Relaxed structures from a DFT study of TiCl4 adsorbed on bare α-MoO3(010)

They can include metastable forms and reference structures, such as a clean host or a free molecule. Learned potentials proposed many of the starting structures, and made any amorphous part.

A slab (Cl4Mo18O54Ti), relaxed in r2SCAN+rVV10 with the first 27 atoms held:
77
Lattice="11.0355 0 0 0 11.7096 0 0 0 27" pbc="T T F"
O 2.753 3.767 5
O 6.432 3.767 5
O 10.111 3.767 5
O 2.753 7.671 5
O 6.432 7.671 5
O 10.111 7.671 5
O 2.753 11.574 5
O 6.432 11.574 5
O 10.111 11.574 5
Mo 2.754 3.602 6.657
Mo 6.432 3.602 6.657
Mo 10.111 3.602 6.657
Mo 2.754 7.505 6.657
Mo 6.432 7.505 6.657
Mo 10.111 7.505 6.657
Mo 2.754 11.409 6.657
Mo 6.432 11.409 6.657
Mo 10.111 11.409 6.657
O 2.754 1.868 6.876
O 6.432 1.868 6.876
O 10.111 1.868 6.876
O 2.754 5.771 6.876
O 6.432 5.771 6.876
O 10.111 5.771 6.876
O 2.754 9.674 6.876
O 6.432 9.674 6.876
O 10.111 9.674 6.876
O 0.915 0.001 7.202
O 0.915 3.895 7.196
O 4.592 3.897 7.195
O 8.272 3.897 7.194
O 0.915 7.805 7.189
O 4.593 7.803 7.191
O 8.271 7.803 7.191
O 4.591 11.708 7.193
O 8.273 11.708 7.192
O 2.753 3.896 9.042
O 6.432 3.895 9.027
O 10.111 3.896 9.041
O 2.755 7.799 9.026
O 6.432 7.798 9.028
O 10.11 7.799 9.026
O 2.754 11.707 9.031
O 6.432 11.706 9.014
O 10.111 11.706 9.03
O 0.915 5.937 9.311
O 4.593 5.93 9.335
O 8.272 5.93 9.335
O 0.915 9.829 9.322
O 4.593 9.83 9.328
O 8.272 9.83 9.328
O 0.915 2.026 9.392
O 4.593 2.025 9.367
O 8.272 2.025 9.366
Mo 0.914 0.286 9.562
Mo 4.597 0.286 9.565
Mo 8.268 0.286 9.564
Mo 0.914 4.208 9.572
Mo 4.595 4.196 9.572
Mo 8.269 4.196 9.571
Mo 0.914 8.097 9.558
Mo 4.593 8.097 9.562
Mo 8.272 8.097 9.561
O 0.914 0.07 11.218
O 4.623 0.092 11.219
O 8.241 0.092 11.218
O 0.914 4.1 11.233
O 4.616 4.053 11.231
O 8.249 4.053 11.23
O 0.914 7.938 11.217
O 4.591 7.94 11.22
O 8.273 7.94 11.22
Cl 2.718 2.004 13.024
Cl 10.146 2.004 13.025
Ti 0.915 1.308 14.037
Cl 0.914 10.862 14.311
Cl 0.915 2.203 16.012

A slab (Cl4Mo18O54Ti), relaxed in r2SCAN+rVV10 with the first 27 atoms held:
77
Lattice="11.0355 0 0 0 11.7096 0 0 0 27" pbc="T T F"
O 2.753 3.767 5
O 6.432 3.767 5
O 10.111 3.767 5
O 2.753 7.671 5
O 6.432 7.671 5
O 10.111 7.671 5
O 2.753 11.574 5
O 6.432 11.574 5
O 10.111 11.574 5
Mo 2.754 3.602 6.657
Mo 6.432 3.602 6.657
Mo 10.111 3.602 6.657
Mo 2.754 7.505 6.657
Mo 6.432 7.505 6.657
Mo 10.111 7.505 6.657
Mo 2.754 11.409 6.657
Mo 6.432 11.409 6.657
Mo 10.111 11.409 6.657
O 2.754 1.868 6.876
O 6.432 1.868 6.876
O 10.111 1.868 6.876
O 2.754 5.771 6.876
O 6.432 5.771 6.876
O 10.111 5.771 6.876
O 2.754 9.674 6.876
O 6.432 9.674 6.876
O 10.111 9.674 6.876
O 0.914 3.895 7.192
O 4.594 3.9 7.19
O 8.273 3.898 7.193
O 0.914 7.808 7.192
O 4.594 7.804 7.188
O 8.273 7.805 7.193
O 0.913 11.708 7.218
O 4.588 11.706 7.188
O 8.275 11.705 7.191
O 2.757 3.895 9.017
O 6.432 3.894 9.028
O 10.115 3.895 9.048
O 2.76 7.802 9.014
O 6.431 7.802 9.025
O 10.111 7.802 9.037
O 2.748 11.704 9.036
O 6.427 11.706 9.006
O 10.11 11.704 9.047
O 4.59 2.024 9.339
O 0.915 5.935 9.294
O 4.594 5.93 9.341
O 8.272 5.928 9.329
O 4.592 9.837 9.339
O 0.913 2.022 9.363
O 8.274 2.026 9.352
O 0.916 9.829 9.367
O 8.271 9.833 9.351
Mo 0.911 0.289 9.556
Mo 4.594 0.29 9.566
Mo 8.256 0.29 9.57
Mo 0.923 4.209 9.559
Mo 4.595 4.195 9.563
Mo 8.272 4.195 9.572
Mo 0.921 8.09 9.562
Mo 4.595 8.1 9.562
Mo 8.272 8.096 9.568
O 0.896 0.116 11.23
O 4.62 0.129 11.222
O 8.175 0.125 11.223
O 4.589 4.029 11.22
O 0.974 4.093 11.219
O 8.247 4.054 11.23
O 0.959 7.881 11.213
O 4.588 7.937 11.219
O 8.255 7.918 11.223
Cl 10.295 1.99 12.847
Cl 10.29 9.992 12.893
Ti 0.179 0.144 13.614
Cl 2.36 0.149 13.815
Cl 10.571 0.172 15.687

A slab (Cl4Mo18O54Ti), relaxed in r2SCAN+rVV10 with the first 27 atoms held:
77
Lattice="11.0355 0 0 0 11.7096 0 0 0 27" pbc="T T F"
O 2.753 3.767 5
O 6.432 3.767 5
O 10.111 3.767 5
O 2.753 7.671 5
O 6.432 7.671 5
O 10.111 7.671 5
O 2.753 11.574 5
O 6.432 11.574 5
O 10.111 11.574 5
Mo 2.754 3.602 6.657
Mo 6.432 3.602 6.657
Mo 10.111 3.602 6.657
Mo 2.754 7.505 6.657
Mo 6.432 7.505 6.657
Mo 10.111 7.505 6.657
Mo 2.754 11.409 6.657
Mo 6.432 11.409 6.657
Mo 10.111 11.409 6.657
O 2.754 1.868 6.876
O 6.432 1.868 6.876
O 10.111 1.868 6.876
O 2.754 5.771 6.876
O 6.432 5.771 6.876
O 10.111 5.771 6.876
O 2.754 9.674 6.876
O 6.432 9.674 6.876
O 10.111 9.674 6.876
O 4.593 0 7.199
O 0.917 3.897 7.192
O 4.593 3.896 7.203
O 8.27 3.897 7.192
O 0.915 7.804 7.191
O 4.593 7.803 7.19
O 8.272 7.804 7.191
O 0.915 11.708 7.194
O 8.271 11.708 7.193
O 2.754 3.895 9.041
O 6.432 3.895 9.041
O 10.111 3.898 9.02
O 2.753 7.799 9.025
O 6.433 7.799 9.025
O 10.111 7.799 9.027
O 2.752 11.706 9.032
O 6.434 11.706 9.031
O 10.111 11.707 9.022
O 0.916 5.931 9.326
O 4.593 5.931 9.317
O 8.27 5.931 9.325
O 0.914 9.832 9.336
O 4.593 9.827 9.322
O 8.272 9.832 9.336
O 0.914 2.029 9.363
O 4.593 2.025 9.394
O 8.272 2.029 9.363
Mo 0.913 0.291 9.568
Mo 4.593 0.283 9.571
Mo 8.273 0.291 9.568
Mo 0.91 4.199 9.568
Mo 4.593 4.201 9.564
Mo 8.276 4.199 9.568
Mo 0.915 8.097 9.562
Mo 4.593 8.096 9.558
Mo 8.271 8.097 9.561
O 0.896 0.107 11.223
O 4.593 0.061 11.221
O 8.29 0.107 11.223
O 0.878 4.063 11.227
O 4.593 4.077 11.229
O 8.308 4.063 11.227
O 0.916 7.932 11.219
O 4.593 7.934 11.216
O 8.27 7.932 11.219
Cl 2.787 2.143 13.025
Cl 6.399 2.143 13.026
Ti 4.593 2.83 14.039
Cl 4.593 4.986 14.321
Cl 4.592 1.926 16.01

A slab (Cl4Mo18O54Ti), relaxed in r2SCAN+rVV10 with the first 27 atoms held:
77
Lattice="11.0355 0 0 0 11.7096 0 0 0 27" pbc="T T F"
O 2.753 3.767 5
O 6.432 3.767 5
O 10.111 3.767 5
O 2.753 7.671 5
O 6.432 7.671 5
O 10.111 7.671 5
O 2.753 11.574 5
O 6.432 11.574 5
O 10.111 11.574 5
Mo 2.754 3.602 6.657
Mo 6.432 3.602 6.657
Mo 10.111 3.602 6.657
Mo 2.754 7.505 6.657
Mo 6.432 7.505 6.657
Mo 10.111 7.505 6.657
Mo 2.754 11.409 6.657
Mo 6.432 11.409 6.657
Mo 10.111 11.409 6.657
O 2.754 1.868 6.876
O 6.432 1.868 6.876
O 10.111 1.868 6.876
O 2.754 5.771 6.876
O 6.432 5.771 6.876
O 10.111 5.771 6.876
O 2.754 9.674 6.876
O 6.432 9.674 6.876
O 10.111 9.674 6.876
O 0.915 3.895 7.192
O 4.592 3.903 7.188
O 8.272 3.903 7.188
O 0.915 7.805 7.195
O 4.592 7.806 7.193
O 8.272 7.806 7.193
O 0.915 11.706 7.225
O 4.588 11.702 7.186
O 8.277 11.702 7.186
O 2.751 3.894 9.025
O 6.432 3.894 9.023
O 10.114 3.894 9.025
O 2.759 7.802 9.031
O 6.432 7.807 9.018
O 10.106 7.802 9.031
O 6.432 11.707 9.001
O 10.111 11.7 9.049
O 2.753 11.7 9.051
O 4.587 2.03 9.302
O 8.278 2.03 9.301
O 0.915 5.928 9.312
O 4.595 5.927 9.336
O 8.27 5.927 9.336
O 0.914 2.015 9.361
O 0.915 9.823 9.376
O 4.595 9.841 9.376
O 8.27 9.841 9.377
Mo 0.914 0.282 9.558
Mo 4.604 0.301 9.566
Mo 8.261 0.301 9.566
Mo 0.915 4.198 9.56
Mo 4.593 4.193 9.559
Mo 8.272 4.193 9.558
Mo 0.915 8.084 9.569
Mo 4.596 8.1 9.57
Mo 8.269 8.1 9.57
O 0.913 0.099 11.232
O 4.68 0.198 11.224
O 8.186 0.199 11.224
O 4.593 4.02 11.215
O 8.272 4.02 11.215
O 0.914 4.053 11.219
O 0.916 7.869 11.219
O 4.618 7.904 11.223
O 8.245 7.903 11.222
Cl 2.757 10.086 12.812
Cl 10.104 10.078 12.805
Ti 0.91 11.008 13.57
Cl 0.904 1.475 13.838
Cl 0.908 10.319 15.63
